Relaxed structures: amorphous SiO2/HfO2 with an oxide layer of 75% Mg and 25% Al

Each slab has the added oxide between SiO2 below and HfO2 above. Learned potentials melted, quenched and relaxed it. DFT then relaxed only its middle, for up to 12 steps.

A slab (Al2Hf24Mg6O105Si24), relaxed in r2SCAN:
161
Lattice="10.5 0 0 0 10.5 0 0 0 28" pbc="T T F"
O 3.771 7.743 5.226
O 9.585 5.311 5.33
O 9.933 0.17 5.504
O 9.465 2.635 5.453
O 1.26 6.575 5.503
O 5.697 9.625 5.507
O 1.648 9.165 5.604
O 7.476 1.032 5.867
Si 2.315 7.725 5.922
O 9.752 8.157 5.883
O 6.062 6.858 5.997
Si 5.131 8.196 6.013
Si 10.224 6.617 6.068
Si 9.016 1.282 6.221
O 4.958 1.707 6.203
Si 0.182 9.459 6.22
Si 6.038 0.501 6.33
Si 9.757 3.975 6.258
O 5.662 4.224 6.572
O 0.708 3.971 6.975
Si 4.71 3.021 7.141
O 3.136 3.356 7.169
Si 5.891 5.716 7.171
O 8.655 4.036 7.446
O 2.402 7.455 7.533
O 9.818 6.382 7.639
O 4.741 8.423 7.584
O 9.345 1.273 7.841
O 0.458 9.829 7.796
O 6.136 0.165 7.889
Si 1.774 3.389 8.04
O 4.539 5.926 8.063
O 7.151 5.95 8.16
Si 8.667 5.42 8.28
Si 3.788 7.325 8.339
O 1.317 1.88 8.471
Si 0.189 0.711 8.63
O 5.104 2.772 8.686
Si 5.441 1.163 9.056
O 4.069 0.519 9.467
O 1.885 4.028 9.543
O 8.951 5.276 9.89
O 3.648 7.518 9.923
O 10.466 0.322 10.134
O 6.416 1.486 10.341
O 5.873 8.747 10.698
Mg 3.277 0.895 11.083
Si 1.554 3.586 11.079
Si 4.346 8.362 11.094
O 8.106 10.094 11.097
O 0.018 3.869 11.427
Si 9.421 5.072 11.427
Si 9.662 10.27 11.4
O 3.308 9.546 11.544
O 1.708 1.969 11.566
O 10.269 8.86 11.817
Si 6.821 9.446 11.821
Si 6.05 1.684 11.895
O 2.649 4.301 12.014
O 10.207 6.336 12.028
O 4.542 2.399 12.075
O 5.917 0.159 12.486
O 9.939 0.908 12.519
O 8.243 4.769 12.505
O 5.211 5.038 12.465
O 4.409 7.729 12.607
O 7.147 2.448 12.732
Si 4.104 3.959 12.682
Si 0.11 7.656 12.836
Si 0.957 1.294 12.95
O 7.293 8.393 12.944
Al 2.986 8.829 13.146
Mg 5.948 6.641 13.328
O 1.65 7.715 13.257
O 1.736 10.444 13.387
Si 7.78 3.645 13.628
O 0.984 2.347 14.131
O 3.742 3.748 14.298
O 9.917 7.889 14.297
O 9.03 3.073 14.437
O 6.651 4.238 14.618
Hf 8.05 8.755 14.92
O 3.257 9.033 14.853
Mg 1.829 3.797 15.143
O 6.55 7.328 15.14
Hf 1.176 9.303 15.247
O 9.813 10.362 15.22
Al 5.134 3.958 15.415
O 6.903 10.179 15.475
Mg 5.065 9.225 15.577
Hf 9.889 1.818 15.721
O 1.42 5.445 16.25
O 4.796 5.413 16.367
O 0.994 2.719 16.63
O 5.059 2.715 16.636
O 1.598 10.457 16.726
O 1.212 7.887 16.753
O 8.518 7.931 16.782
O 8.331 2.219 16.908
O 8.382 5.33 16.912
O 4.762 0.044 17.005
Mg 6.5 1.103 17.066
Hf 6.604 6.461 17.096
O 4.749 7.819 17.072
Hf 3.064 6.427 17.166
Hf 10.134 6.353 17.173
Mg 3.124 0.907 17.469
O 3.077 4.778 18.296
Hf 8.323 3.606 18.383
O 6.443 4.853 18.389
Hf 1.259 3.504 18.473
Hf 4.861 3.613 18.45
O 10.269 4.871 18.463
Hf 1.339 9.115 18.495
Hf 4.956 9.217 18.523
O 6.817 10.137 18.47
O 10.076 10.083 18.522
Hf 8.449 9.035 18.557
O 3.059 2.315 18.838
O 6.669 7.553 18.831
O 6.55 2.368 18.894
O 2.808 7.405 18.862
O 10.093 7.486 18.866
O 3.084 10.004 18.89
O 10.061 2.435 18.966
O 4.821 3.42 20.545
O 8.319 3.422 20.548
O 1.315 3.421 20.552
O 1.32 8.672 20.562
O 4.822 8.673 20.562
O 8.323 8.675 20.563
O 1.319 0.894 20.749
O 4.82 0.893 20.748
O 1.321 6.146 20.75
O 4.821 6.146 20.745
O 8.32 0.894 20.756
O 8.32 6.149 20.75
Hf 3.07 2.01 21.032
Hf 6.57 2.009 21.034
Hf 10.069 2.012 21.038
Hf 3.071 7.263 21.043
Hf 6.571 7.264 21.042
Hf 10.071 7.264 21.044
Hf 1.32 4.675 22.136
Hf 4.82 4.673 22.13
Hf 8.318 4.673 22.134
Hf 1.32 9.928 22.145
Hf 4.819 9.928 22.145
Hf 8.32 9.926 22.148
O 3.071 3.382 22.501
O 6.569 3.379 22.503
O 10.066 3.381 22.509
O 3.07 8.634 22.516
O 6.571 8.631 22.518
O 10.073 8.634 22.519
O 3.07 0.578 22.566
O 6.566 0.575 22.57
O 10.071 0.577 22.57
O 3.072 5.822 22.563
O 6.568 5.821 22.563
O 10.07 5.822 22.564

A slab (Al2Hf24Mg6O105Si24), relaxed in r2SCAN:
161
Lattice="10.5 0 0 0 10.5 0 0 0 28" pbc="T T F"
O 0.125 0.099 5.2
O 0.422 7.996 5.257
O 2.744 9.601 5.406
O 8.546 9.056 5.503
O 8.246 1.367 5.624
Si 1.164 9.407 5.665
O 7.656 3.997 5.808
O 8.871 6.288 5.767
Si 9.131 0.048 5.906
Si 9.46 7.758 5.987
O 6.388 6.367 6.343
O 4.395 0.877 6.356
O 4.925 8.612 6.421
Si 7.702 5.45 6.543
Si 7.792 2.586 6.614
Si 3.871 9.848 6.591
O 3.899 6.18 7.064
Si 5.206 7.167 7.104
O 3.931 3.467 7.168
O 6.352 2.299 7.267
O 1.158 9.436 7.277
Si 4.771 2.083 7.399
O 9.299 10.493 7.536
O 9.624 7.905 7.623
O 8.867 2.793 7.825
Si 3.706 4.853 7.999
O 7.91 5.144 8.148
Si 10.282 9.322 8.083
O 3.472 9.816 8.179
O 2.251 5.004 8.698
O 5.641 7.363 8.669
O 4.45 1.598 8.913
Si 8.786 3.986 8.936
O 4.83 5.009 9.2
O 10.288 4.459 9.356
Si 3.624 0.273 9.495
O 10.497 9.269 9.639
Si 1.271 4.712 9.925
Si 5.237 6.423 9.94
O 2.057 0.341 10.093
O 7.999 3.565 10.261
O 1.857 3.422 10.706
O 3.893 7.025 10.68
Si 0.987 9.81 10.764
O 4.523 10.284 10.779
O 1.403 6.025 10.896
O 6.427 6.399 11.034
Si 2.489 7.079 11.441
O 1.855 8.595 11.437
O 8.899 5.62 11.577
Si 8.613 4.007 11.72
O 4.251 4.128 11.747
O 8.269 8.243 11.769
Si 2.928 3.235 11.898
O 5.963 1.789 11.991
Si 7.733 6.697 12.005
O 10.388 10.073 11.961
Si 4.754 0.75 12.098
O 3.383 1.673 12.057
O 9.687 2.985 12.236
Al 5.673 3.431 12.485
O 7.329 3.94 12.749
Si 9.139 9.234 12.733
O 2.56 6.966 13.07
O 2.197 3.478 13.336
O 8.289 10.416 13.431
O 4.928 0.013 13.555
Mg 9.002 1.763 13.56
O 7.471 6.473 13.575
Mg 1.267 8.952 13.598
O 1.748 0.27 13.78
O 9.931 8.307 13.826
Al 1.61 1.948 14.08
O 5.321 3.81 14.197
O 4.918 7.329 14.209
Si 3.337 7.138 14.49
Mg 6.693 0.082 14.591
Mg 3.423 0.05 14.805
O 0.052 2.421 14.761
Mg 3.539 3.876 14.891
Hf 7.115 4.295 14.915
O 9.303 4.889 14.871
Mg 8.897 6.92 14.902
O 7.708 2.207 15.016
O 2.716 8.547 15.099
O 2.913 2.013 15.299
O 3.084 5.784 15.33
Si 5.892 7.346 15.51
O 6.965 8.578 15.459
Si 10.221 3.776 15.589
O 6.707 6.031 15.937
O 1.059 4.202 16.431
O 6.643 0.271 16.753
O 6.525 3.558 16.799
O 4.771 7.548 16.76
O 9.281 7.559 16.81
O 3.972 0.113 16.874
O 9.292 3.362 16.877
O 1.488 0.16 17.013
O 9.193 0.262 17.004
O 3.729 3.727 17.1
Hf 7.775 1.952 17.158
O 1.61 7.22 17.152
Hf 8.046 9.125 17.221
Hf 2.706 1.838 17.304
Hf 2.512 5.436 17.339
Hf 2.577 8.98 17.386
Hf 5.315 0.158 18.447
Hf 0.036 0.302 18.521
O 1.112 2.171 18.5
Hf 5.365 3.753 18.452
Hf 10.433 7.207 18.496
O 6.501 8.875 18.536
Hf 10.304 3.838 18.599
O 6.386 1.927 18.708
Hf 5.452 7.085 18.655
O 1.151 5.36 18.785
O 6.395 5.423 18.769
O 1.107 9.001 18.799
O 3.897 1.823 18.931
O 3.854 5.664 18.872
O 3.896 8.97 18.946
O 9.084 1.993 18.985
O 9.188 5.525 18.989
O 9.129 8.992 18.983
O 5.007 0.231 20.626
O 10.259 0.232 20.638
O 5.007 3.738 20.631
O 10.258 3.734 20.639
O 5.007 7.23 20.628
O 10.26 7.229 20.638
O 2.48 0.231 20.824
O 7.732 0.232 20.828
O 2.478 3.734 20.818
O 7.733 3.732 20.828
O 2.477 7.228 20.824
O 7.731 7.232 20.83
Hf 3.596 1.983 21.106
Hf 8.849 1.982 21.118
Hf 3.598 5.482 21.111
Hf 8.849 5.484 21.122
Hf 3.595 8.98 21.108
Hf 8.847 8.982 21.12
Hf 1.015 0.23 22.219
Hf 6.257 0.231 22.212
Hf 1.015 3.731 22.22
Hf 6.261 3.732 22.216
Hf 1.012 7.229 22.222
Hf 6.257 7.231 22.216
O 2.162 1.984 22.635
O 4.965 1.983 22.58
O 7.406 1.982 22.64
O 10.219 1.982 22.593
O 2.161 5.477 22.642
O 4.963 5.49 22.589
O 7.405 5.48 22.644
O 10.217 5.487 22.599
O 2.163 8.978 22.641
O 4.964 8.983 22.581
O 7.406 8.982 22.644
O 10.22 8.983 22.591

A slab (Al2Hf24Mg6O105Si24), relaxed in r2SCAN:
161
Lattice="10.5 0 0 0 10.5 0 0 0 28" pbc="T T F"
O 7.008 1.477 5.262
O 7.602 4.289 5.295
O 7.91 9.407 5.347
O 3.692 1.853 5.462
O 8.846 6.849 5.52
O 3.615 4.779 5.562
O 2.352 7.379 5.637
O 5.194 10.15 5.666
O 0.074 8.82 5.87
Si 6.789 10.482 5.906
Si 7.038 2.917 6.031
O 2.514 9.981 5.964
Si 9.007 8.393 6.073
Si 3.836 0.393 6.216
Si 3.943 3.288 6.216
Si 7.943 5.652 6.167
Si 2.973 6.073 6.385
Si 1.629 8.667 6.358
O 6.534 6.389 6.479
O 5.534 3.272 6.572
O 1.665 5.462 7.136
O 8.116 2.613 7.197
O 2.869 3.189 7.446
O 4.109 6.675 7.391
O 8.678 5.124 7.531
O 6.96 10.434 7.527
O 0.127 3.354 7.75
O 8.649 8.45 7.671
O 3.984 0.674 7.821
Si 5.672 6.67 7.81
Si 1.584 4.051 7.914
Si 9.042 3.619 8.045
O 1.655 8.47 7.984
Si 7.398 9.168 8.447
O 6.181 8.06 8.506
O 5.913 5.393 8.778
Si 3.631 0.729 9.477
O 1.866 4.514 9.479
O 8.792 3.471 9.614
Si 1.724 8.65 9.57
O 7.977 9.746 9.783
O 2.849 9.793 9.854
O 2.911 2.013 10.104
O 1.954 7.126 10.162
O 0.294 9.023 10.247
O 5.092 0.74 10.284
Si 5.959 4.891 10.309
O 10.098 5.672 10.282
Si 1.227 5.699 10.447
O 5.601 3.305 10.534
Si 8.959 4.576 10.792
O 7.434 5.193 10.931
O 4.645 5.62 10.984
Mg 3.076 3.705 11.102
O 7.461 1.399 11.175
Si 5.886 1.822 11.185
Si 7.758 10.307 11.269
O 8.653 7.651 11.514
Si 9.9 8.682 11.558
O 1.654 5.115 11.884
O 6.598 9.439 11.953
O 9.231 10.143 11.993
O 9.527 3.912 12.127
Al 7.152 7.842 12.414
Si 4.524 5.969 12.622
O 0.374 8.06 12.712
O 5.619 1.885 12.804
O 5.955 6.69 12.894
O 3.46 7.154 13.091
O 4.1 4.505 13.161
Mg 0.195 5.093 13.238
Mg 9.722 2.388 13.401
Al 1.9 7.851 13.527
O 7.84 8.388 13.979
O 0.783 1.252 14.205
Si 6.54 1.925 14.168
O 7.855 2.868 14.155
O 2.524 9.368 14.256
O 7.17 0.45 14.542
O 9.336 5.885 14.534
O 0.194 3.704 14.654
O 1.274 6.717 14.747
Mg 4.25 7.785 14.883
Si 1.387 10.385 14.895
Hf 9.573 7.825 14.997
Mg 4.123 4.137 15.082
O 0.152 9.403 15.108
Si 7.182 9.428 15.058
O 5.511 2.461 15.326
Mg 8.361 4.395 15.315
O 4.889 5.968 15.392
O 5.657 9.024 15.398
Hf 0.626 2.344 16.167
O 2.195 4.036 16.249
Hf 0.646 5.458 16.194
O 1.801 0.6 16.314
O 8.169 8.931 16.281
O 9.49 1.323 16.639
O 9.929 7.109 16.844
O 9.808 4.086 16.915
O 3.882 7.792 16.915
O 7.268 5.065 16.995
O 4.171 0.478 17.069
O 4.59 4.011 17.165
Hf 5.447 5.937 17.222
Hf 5.423 2.068 17.367
Hf 5.302 9.276 17.441
O 6.646 0.258 17.606
O 1.667 5.877 17.979
O 6.498 7.632 17.962
O 1.636 2.382 18.124
O 7.126 2.595 18.206
Hf 8.521 7.731 18.219
Hf 2.578 0.539 18.34
Hf 8.501 0.846 18.256
Hf 2.863 4.066 18.295
Hf 8.467 4.124 18.44
O 1.59 9.297 18.37
Hf 2.617 7.65 18.499
O 4.083 2.331 18.92
O 4.118 5.905 18.879
O 9.173 9.476 18.879
O 9.484 2.446 19.024
O 9.143 5.961 18.995
O 4.069 9.33 19.006
O 2.867 0.672 20.572
O 8.117 0.655 20.572
O 2.867 4.166 20.566
O 8.117 4.156 20.566
O 2.866 7.675 20.569
O 8.117 7.659 20.57
O 0.146 0.666 20.768
O 5.396 0.664 20.765
O 0.146 4.163 20.767
O 5.396 4.163 20.762
O 0.144 7.668 20.769
O 5.396 7.667 20.763
Hf 4.284 5.915 21.047
Hf 4.281 2.414 21.051
Hf 9.532 2.413 21.053
Hf 9.534 5.912 21.052
Hf 4.279 9.416 21.054
Hf 9.53 9.415 21.056
Hf 1.617 0.668 22.159
Hf 6.865 0.658 22.156
Hf 1.621 4.166 22.154
Hf 6.869 4.158 22.151
Hf 1.619 7.669 22.156
Hf 6.867 7.659 22.154
O 2.914 2.421 22.527
O 8.161 2.407 22.524
O 2.917 5.918 22.52
O 8.166 5.903 22.525
O 2.912 9.42 22.529
O 8.161 9.404 22.53
O 0.471 2.418 22.584
O 5.72 2.412 22.579
O 0.476 5.918 22.579
O 5.723 5.912 22.576
O 0.469 9.42 22.585
O 5.719 9.412 22.582

A slab (Al2Hf24Mg6O105Si24), relaxed in r2SCAN:
161
Lattice="10.5 0 0 0 10.5 0 0 0 28" pbc="T T F"
O 0.666 5.363 5.098
O 9.705 2.914 5.18
O 4.953 0.424 5.538
O 2.442 7.147 5.467
O 10.183 0.298 5.607
O 7.594 1.298 5.618
O 0.193 8.203 5.704
O 2.316 9.972 5.704
Si 10.303 4.247 5.913
O 4.221 5.457 5.946
Si 0.956 6.766 5.921
Si 9.18 1.547 5.956
O 5.508 2.968 6.073
Si 6.073 1.426 6.22
O 6.653 5.391 6.211
O 4.506 8.368 6.166
Si 0.749 9.684 6.17
Si 3.874 9.891 6.241
O 9.153 5.271 6.372
Si 3.725 6.947 6.403
Si 5.353 4.503 6.59
O 0.578 3.699 7.234
Si 7.882 5.614 7.217
O 0.909 6.389 7.52
O 9.308 1.839 7.555
O 6.154 0.969 7.786
O 0.769 9.697 7.803
O 3.804 10.355 7.805
O 7.91 7.113 7.867
O 3.369 6.848 8
O 5.13 4.514 8.211
Si 10.492 2.656 8.33
O 7.689 4.542 8.438
O 1.204 1.643 8.708
Si 2.011 6.292 8.706
Si 4.909 0.551 8.755
Si 0.858 0.079 9.154
Si 6.339 4.715 9.319
O 4.35 1.857 9.535
O 1.806 4.882 9.45
Si 7.851 7.141 9.529
O 9.847 3.189 9.7
O 6.507 6.213 9.925
O 1.974 7.387 9.908
O 7.505 8.69 9.873
O 5.292 10.024 9.912
O 9.931 10.463 9.977
O 1.954 9.986 10.199
O 9.159 6.789 10.33
O 6.215 3.544 10.427
Si 4.781 2.835 10.752
O 3.77 4.08 10.844
Si 6.579 9.614 10.756
Si 2.224 4.407 10.931
Si 2.141 8.564 10.977
O 7.485 0.449 11.13
Si 10.195 3.032 11.261
Si 9.114 0.237 11.355
O 1.326 3.137 11.413
O 9.712 1.629 11.933
O 3.482 8.704 11.914
Mg 9.568 7.532 12.028
O 9.475 4.183 12.085
O 2.067 5.548 12.07
O 0.99 8.223 12.073
O 6.062 8.903 12.1
O 4.77 2.176 12.204
O 9.189 9.56 12.478
Si 4.676 9.084 12.956
Mg 6.26 1.573 13.268
O 8.355 6.4 13.276
O 4.841 0.046 13.709
Si 2.06 5.412 13.677
Al 1.404 8.32 13.781
Mg 3.584 2.155 13.886
Hf 9.069 4.535 13.941
O 7.483 0.391 14.241
O 7.51 3.219 14.18
O 0.562 4.958 14.182
O 2.166 9.784 14.216
O 2.887 4.157 14.289
O 2.328 6.868 14.328
O 4.838 8.199 14.293
Al 9.048 9.509 14.305
O 10.276 8.146 14.431
Si 7.768 6.815 14.755
O 6.368 5.961 14.935
O 7.654 8.437 14.942
O 5.183 2.346 14.96
O 9.818 3.059 15.323
O 9.769 0.213 15.424
O 2.196 1.853 15.362
Hf 6.015 3.954 15.514
Hf 5.884 9.772 15.494
Hf 8.339 1.541 15.633
Hf 1.199 3.529 15.717
O 8.865 6.005 15.68
Mg 4.697 6.851 15.669
Hf 2.133 10.432 16.022
Mg 0.203 6.999 16.06
O 4.605 4.951 16.659
O 1.316 5.363 16.652
O 1.354 8.627 16.693
O 4.037 10.204 16.677
O 7.133 0.327 16.785
O 5.617 8.245 16.813
O 7.299 3.263 16.855
O 1.102 0.469 17.809
O 0.755 3.12 17.779
O 0.111 7.017 18.327
O 3.915 7.067 18.387
Hf 4.489 8.992 18.364
O 8.788 1.776 18.534
Hf 0.757 5.165 18.508
Hf 4.319 5.249 18.576
Hf 0.81 8.877 18.595
Mg 7.782 10.425 18.612
Hf 7.815 3.529 18.744
Hf 0.222 1.638 18.997
O 6.108 4.515 19.194
O 9.434 4.512 19.185
O 2.55 4.64 19.234
O 2.626 9.47 19.228
O 6.039 9.812 19.24
O 9.668 9.945 19.209
O 0.798 8.352 20.846
O 7.792 8.353 20.85
O 0.79 3.102 20.864
O 4.293 3.099 20.86
O 7.791 3.103 20.859
O 4.293 8.351 20.857
O 0.796 0.382 21.043
O 0.798 5.627 21.049
O 4.295 5.627 21.049
O 7.796 5.63 21.047
O 4.297 0.378 21.056
O 7.794 0.38 21.05
Hf 2.546 4.511 21.343
Hf 6.045 4.513 21.338
Hf 9.544 4.515 21.344
Hf 2.545 9.764 21.335
Hf 6.046 9.765 21.34
Hf 9.545 9.768 21.329
Hf 0.794 1.847 22.444
Hf 4.296 1.85 22.445
Hf 7.795 1.851 22.443
Hf 0.798 7.104 22.432
Hf 4.297 7.098 22.44
Hf 7.796 7.103 22.435
O 2.545 3.143 22.819
O 6.043 3.144 22.814
O 9.539 3.147 22.821
O 2.54 8.396 22.81
O 6.049 8.393 22.812
O 9.546 8.398 22.8
O 2.542 0.701 22.864
O 6.048 0.701 22.871
O 9.547 0.703 22.86
O 2.548 5.953 22.865
O 6.046 5.951 22.863
O 9.547 5.958 22.863

A slab (Al2Hf24Mg6O105Si24), relaxed in r2SCAN:
161
Lattice="10.5 0 0 0 10.5 0 0 0 28" pbc="T T F"
O 6.724 8.22 5.036
O 9.567 7.525 5.058
O 1.742 6.793 5.514
O 4.538 7.1 5.557
Si 8.147 7.855 5.826
Si 0.199 6.823 6.036
Si 5.357 8.448 5.975
O 7.968 3.675 6.206
O 10.166 5.298 6.286
Si 3.17 6.574 6.286
O 4.016 9.436 6.317
O 6.979 1.038 6.499
O 5.403 3.307 6.486
O 3.407 5.007 6.537
O 8.493 9.266 6.608
O 7.877 6.436 6.67
Si 6.842 2.643 6.834
Si 8.683 5.002 6.892
O 6.141 8.973 7.332
Si 7.304 10.127 7.319
O 0.11 7.643 7.438
Si 4.506 4.257 7.453
O 3.148 7.397 7.69
Si 3.329 9.028 7.765
O 1.824 9.548 8.015
O 6.963 2.756 8.444
O 5.345 5.358 8.366
O 3.683 3.305 8.464
O 8.854 4.557 8.465
Si 0.592 8.653 8.602
O 7.638 0.006 8.846
O 9.391 1.949 9.092
O 4.172 9.455 9.081
O 10.077 9.801 9.085
Si 8.35 3.183 9.184
Si 9.018 0.408 9.573
O 0.927 7.712 9.867
Si 3.223 3.689 10.027
O 1.825 4.411 10.002
Si 5.314 5.729 9.952
O 4.621 7.134 10.111
Mg 0.681 5.83 10.282
Si 4.297 8.654 10.446
O 8.191 3.456 10.747
O 4.421 4.622 10.684
O 6.741 5.807 10.738
O 3.367 2.472 11.112
O 8.658 0.45 11.18
O 5.581 9.359 11.157
O 3.092 8.852 11.415
Mg 1.503 8.055 11.875
O 0.206 6.418 12.073
Si 8.78 3.512 12.245
Si 7.192 6.061 12.274
O 8.14 7.384 12.347
O 10.368 3.272 12.358
Si 5.096 10.097 12.492
Si 7.953 0.74 12.609
O 3.829 0.565 12.653
Si 3.541 2.148 12.692
O 6.408 0.457 12.835
O 8.204 4.894 12.816
O 10.334 8.812 12.771
Si 9.671 7.28 12.93
O 8.074 2.307 13.084
O 0.579 0.794 13.164
O 5.955 6.123 13.324
O 2.227 2.709 13.458
Si 0.644 2.398 13.553
O 4.778 2.718 13.646
O 4.799 8.948 13.619
O 2.255 7.883 13.823
Si 10.3 10.056 13.848
O 8.719 0.023 13.851
Mg 5.032 4.608 14.152
O 9.609 6.925 14.495
Si 3.364 8.849 14.469
Mg 5.599 7.5 14.643
O 10.381 2.703 14.927
Al 5.632 2.25 15.221
O 3.084 10.213 15.219
O 6.506 3.818 15.344
O 3.516 5.001 15.278
O 0.106 9.671 15.329
Mg 8.66 1.825 15.377
Mg 2.327 6.583 15.351
O 7.068 8.274 15.482
O 6.797 1.021 15.639
Al 8.525 7.338 15.743
O 3.965 7.886 15.715
O 4.632 2.542 16.669
O 8.498 5.899 16.847
Hf 7.113 9.836 16.924
O 8.889 0.516 16.994
O 8.768 3.211 17.005
O 1.536 5.687 16.95
O 1.627 8.306 17.017
O 1.721 3.17 17.105
O 8.91 8.429 17.073
Hf 3.446 4.266 17.165
Hf 7.03 4.379 17.219
O 5.288 5.473 17.195
Hf 3.266 9.618 17.187
O 1.676 0.413 17.263
Hf 0.036 4.198 17.344
O 5.179 10.304 17.269
Hf 0.064 9.631 17.387
O 6.781 8.073 18.338
Hf 5.126 1.532 18.514
O 6.783 2.832 18.513
Hf 8.687 1.736 18.619
Hf 5.213 6.854 18.649
Hf 1.697 6.959 18.563
O 3.59 8.03 18.552
Hf 1.787 1.796 18.67
Hf 8.676 7.047 18.657
O 7.072 0.325 18.94
O 3.559 2.833 18.862
O 10.459 2.866 18.857
O 10.337 5.53 18.933
O 10.479 8.085 18.923
O 3.422 0.292 19.049
O 3.349 5.519 18.965
O 10.354 0.337 19.092
O 7.072 5.578 19.07
O 1.688 1.43 20.706
O 5.199 1.432 20.703
O 8.693 1.437 20.703
O 1.696 6.68 20.698
O 5.191 6.682 20.701
O 8.692 6.685 20.698
O 1.694 4.151 20.894
O 5.192 4.153 20.891
O 8.693 4.158 20.898
O 1.691 9.403 20.895
O 5.192 9.404 20.9
O 8.691 9.408 20.894
Hf 3.442 0.017 21.186
Hf 6.942 0.023 21.188
Hf 10.441 0.023 21.187
Hf 3.443 5.269 21.181
Hf 6.942 5.271 21.181
Hf 10.444 5.269 21.181
Hf 1.692 2.684 22.289
Hf 5.193 2.685 22.285
Hf 8.692 2.685 22.29
Hf 1.691 7.93 22.284
Hf 5.191 7.932 22.287
Hf 8.691 7.935 22.283
O 3.444 1.388 22.656
O 6.946 1.39 22.663
O 10.44 1.389 22.664
O 3.443 3.83 22.711
O 6.94 3.833 22.71
O 10.443 3.832 22.713
O 3.442 6.636 22.656
O 6.941 6.639 22.655
O 10.444 6.639 22.652
O 3.439 9.079 22.715
O 6.942 9.081 22.713
O 10.44 9.08 22.711

A slab (Al2Hf24Mg6O105Si24), relaxed in r2SCAN:
161
Lattice="10.5 0 0 0 10.5 0 0 0 28" pbc="T T F"
O 8.241 4.316 5.052
O 5.349 4.508 5.184
O 0.232 5.026 5.171
O 10.277 2.437 5.573
O 2.716 5.594 5.585
O 0.695 7.567 5.641
Si 9.689 3.949 5.757
O 0.072 10.287 5.82
Si 6.854 4.629 5.867
O 8.18 1.117 6.014
Si 1.188 6.043 5.989
O 2.595 9.152 6
Si 3.985 4.705 6.11
O 5.634 1.477 6.233
O 3.477 3.138 6.348
Si 0.996 9.025 6.308
Si 9.772 1.103 6.372
O 6.851 6.189 6.376
O 5.046 8.304 6.813
Si 7.044 1.832 6.928
Si 4.295 1.884 7.046
O 6.988 3.467 7.018
Si 3.743 9.258 7.15
Si 5.669 6.847 7.316
O 3.729 0.395 7.363
O 9.613 4.097 7.385
O 4.532 5.652 7.36
O 0.929 5.877 7.6
O 0.747 9.041 7.919
O 9.845 1.242 8.023
O 7.288 1.22 8.425
O 4.702 2.615 8.43
Si 10.188 5.199 8.423
O 3.22 8.6 8.543
O 8.946 6.193 8.707
O 6.398 7.083 8.741
Si 1.697 8.281 9.11
Si 8.711 1.232 9.245
O 0.295 4.313 9.594
Si 7.778 6.87 9.566
O 2.09 6.796 9.717
Si 4.379 3.209 9.927
O 3.826 4.742 9.894
O 9.179 0.015 10.167
O 8.475 8.133 10.293
O 0.722 8.747 10.325
O 8.349 2.375 10.4
O 7.46 5.735 10.64
O 5.807 3.234 10.67
Si 2.903 5.816 10.722
Si 9.698 9.124 10.791
O 3.445 2.33 10.974
Si 0.561 4.136 11.173
Si 7.131 2.717 11.443
O 0.778 2.584 11.527
O 1.899 4.899 11.577
O 9.886 4.993 11.848
O 1.983 0.215 11.91
Si 8.338 5.348 11.931
O 3.634 6.658 11.89
Si 2.145 1.775 11.986
O 7.589 3.977 12.366
O 9.847 9.06 12.393
O 6.538 1.63 12.483
Mg 4.601 2.582 12.99
O 8.076 6.494 13.013
Mg 1.348 9.322 13.039
O 2.69 2.269 13.432
Si 3.621 6.692 13.549
Mg 8.325 8.458 13.503
O 6.797 9.653 13.857
O 5.189 6.718 13.952
O 2.849 8.098 14.021
Al 6.512 0.815 14.088
O 5.503 3.91 14.119
O 2.857 5.468 14.293
Hf 6.96 5.351 14.437
O 4.867 1.321 14.659
O 8.514 4.215 14.784
Mg 5.702 8.374 14.792
O 1.254 9.977 14.98
O 9.851 1.308 15.089
O 9.357 9.043 15.21
Mg 2.889 1.446 15.259
O 7.377 7.381 15.291
O 7.245 1.835 15.374
Al 8.85 2.698 15.559
Si 10.295 10.378 15.655
Hf 5.563 2.932 15.883
Hf 2.626 8.717 16.146
Hf 2.359 4.984 16.158
O 0.76 3.769 16.307
O 6.404 4.809 16.282
Si 8.456 8.098 16.267
O 4.586 8.666 16.329
O 3.539 3.104 16.47
O 1.873 6.87 16.681
O 2.902 0.188 16.853
O 9.33 6.974 16.991
O 4.055 5.915 17.2
O 7.723 9.224 17.213
O 8.889 2.96 17.339
O 10.32 10.326 17.274
Mg 5.81 8.723 17.908
O 5.71 3.074 17.991
Hf 5.864 5.409 18.071
Hf 0.341 3.332 18.186
O 6.874 7.082 18.265
O 2.186 8.649 18.322
O 2.087 4.59 18.39
O 1.786 1.955 18.642
Hf 3.615 3.089 18.669
Hf 2.976 6.767 18.71
Hf 8.836 10.182 18.708
Hf 2.566 0.096 18.792
O 7.163 0.78 18.764
Hf 8.726 6.441 18.821
Hf 7.696 2.677 18.935
O 7.444 4.736 19.092
O 4.502 8.01 19.245
O 4.192 1.198 19.262
O 9.638 1.533 19.309
O 9.988 4.837 19.253
O 9.479 8.309 19.347
O 4.417 4.851 19.402
O 3.187 3.05 20.928
O 8.437 3.043 20.929
O 3.186 6.544 20.928
O 8.436 6.547 20.928
O 3.185 10.043 20.927
O 8.435 10.046 20.929
O 0.467 3.044 21.124
O 5.715 3.045 21.126
O 0.464 6.54 21.125
O 5.715 6.546 21.123
O 0.462 10.043 21.125
O 5.716 10.045 21.125
Hf 4.603 1.294 21.409
Hf 9.851 1.294 21.411
Hf 4.601 4.795 21.411
Hf 9.851 4.792 21.411
Hf 4.601 8.296 21.41
Hf 9.85 8.292 21.41
Hf 1.939 3.044 22.514
Hf 7.189 3.044 22.515
Hf 1.938 6.541 22.514
Hf 7.187 6.545 22.513
Hf 1.937 10.042 22.512
Hf 7.189 10.044 22.515
O 0.794 1.294 22.937
O 3.235 1.296 22.88
O 6.043 1.294 22.94
O 8.486 1.297 22.886
O 0.792 4.792 22.941
O 3.235 4.797 22.886
O 6.042 4.796 22.938
O 8.483 4.795 22.883
O 0.794 8.292 22.935
O 3.236 8.294 22.885
O 6.044 8.297 22.937
O 8.486 8.295 22.886
